Relaxed crystal structures

Na4FeO2F3 (C2/m), relaxed in r2SCAN+U:
{"group": "C2/m", "cell": {"a": 17.028, "b": 3.066, "c": 9.144, "beta": 106.42}, "sites": [["Fe", "4i", 0.1979, 0, 0.8676], ["O", "4i", 0.2138, 0, 0.0935], ["O", "4i", 0.1208, 0.5, 0.8128], ["F", "4i", 0.2031, 0, 0.6109], ["F", "4i", 0.0978, 0.5, 0.3015], ["F", "2a", 0, 0, 0], ["F", "2c", 0, 0, 0.5], ["Na", "4i", 0.1982, 0, 0.3461], ["Na", "4i", 0.1012, 0.5, 0.0562], ["Na", "4i", 0.1007, 0.5, 0.5515], ["Na", "4i", 0.0068, 0, 0.7531]]}

Na3FeOCl4 (P21/m), relaxed in r2SCAN+U:
{"group": "P2_1/m", "cell": {"a": 13.317, "b": 3.874, "c": 7.89, "beta": 98.41}, "sites": [["Fe", "2e", 0.0835, 0.25, 0.0217], ["O", "2e", 0.0626, 0.75, 0.0165], ["Cl", "2e", 0.1712, 0.25, 0.3038], ["Cl", "2e", 0.1728, 0.25, 0.7849], ["Cl", "2e", 0.3952, 0.75, 0.1011], ["Cl", "2e", 0.3893, 0.75, 0.5965], ["Na", "2e", 0.1839, 0.75, 0.5471], ["Na", "2e", 0.3937, 0.25, 0.341], ["Na", "2e", 0.3945, 0.25, 0.8578]]}

Na7Fe2O2Cl9 (C2/m), relaxed in r2SCAN+U:
{"group": "C2/m", "cell": {"a": 21.003, "b": 3.894, "c": 14.183, "beta": 130.36}, "sites": [["Fe", "4i", 0.2977, 0, 0.0974], ["O", "4i", 0.2874, 0.5, 0.0783], ["Cl", "4i", 0.2481, 0, 0.2047], ["Cl", "4i", 0.4306, 0, 0.1569], ["Cl", "4i", 0.4178, 0.5, 0.5219], ["Cl", "4i", 0.1689, 0.5, 0.3359], ["Cl", "2a", 0, 0, 0], ["Na", "2d", 0, 0.5, 0.5], ["Na", "4i", 0.1232, 0.5, 0.0932], ["Na", "4i", 0.5492, 0.5, 0.2531], ["Na", "4i", 0.297, 0, 0.4379]]}

NaCa3FeO5 (C2/m), relaxed in r2SCAN+U:
{"group": "C2/m", "cell": {"a": 17.393, "b": 3.253, "c": 9.306, "beta": 107.07}, "sites": [["Fe", "4i", 0.1996, 0, 0.8597], ["O", "4i", 0.2165, 0, 0.0877], ["O", "4i", 0.1165, 0.5, 0.8119], ["O", "4i", 0.2034, 0, 0.6356], ["O", "4i", 0.1022, 0.5, 0.3081], ["O", "2a", 0, 0, 0], ["O", "2c", 0, 0, 0.5], ["Ca", "4i", 0.1976, 0, 0.3282], ["Na", "4i", 0.0976, 0.5, 0.0472], ["Ca", "4i", 0.1003, 0.5, 0.5537], ["Ca", "4i", 0.0007, 0, 0.7672]]}

Na4FeOF4 (P-1), relaxed in r2SCAN+U:
{"group": "P-1", "cell": {"a": 3.217, "b": 8.54, "c": 9.158, "alpha": 73.82, "beta": 89.97, "gamma": 79.67}, "sites": [["Na", "2i", 0.0073, 0.0043, 0.2482], ["Na", "2i", 0.1997, 0.6026, 0.3477], ["Na", "2i", 0.3985, 0.2019, 0.4483], ["Na", "2i", 0.4, 0.2049, 0.9464], ["Fe", "2i", 0.2163, 0.5708, 0.8671], ["O", "2i", 0.2078, 0.5744, 0.1018], ["F", "1a", 0, 0, 0], ["F", "1b", 0, 0, 0.5], ["F", "2i", 0.2012, 0.5992, 0.6037], ["F", "2i", 0.3988, 0.1951, 0.6982], ["F", "2i", 0.4164, 0.212, 0.1967]]}

Na7Fe2O2F9 (C2/m), relaxed in r2SCAN+U:
{"group": "C2/m", "cell": {"a": 22.321, "b": 3.145, "c": 8.382, "beta": 112.79}, "sites": [["Fe", "4i", 0.1906, 0, 0.959], ["O", "4i", 0.2315, 0.5, 0.106], ["F", "4i", 0.1517, 0.5, 0.7802], ["F", "4i", 0.1118, 0, 0.9972], ["F", "4i", 0.3118, 0.5, 0.5874], ["F", "4i", 0.0322, 0.5, 0.1901], ["F", "2c", 0, 0, 0.5], ["Na", "2a", 0, 0, 0], ["Na", "4i", 0.2838, 0, 0.3837], ["Na", "4i", 0.369, 0, 0.7723], ["Na", "4i", 0.4646, 0, 0.3107]]}

Na4FeO2F3 (R-3m), relaxed in r2SCAN+U:
{"group": "R-3m", "cell": {"a": 3.094, "c": 41.059}, "sites": [["Fe", "3a", 0, 0, 0], ["Na", "6c", 0, 0, 0.1332], ["F", "6c", 0, 0, 0.2336], ["O", "6c", 0, 0, 0.3074], ["Na", "6c", 0, 0, 0.3986], ["F", "3b", 0, 0, 0.5]]}
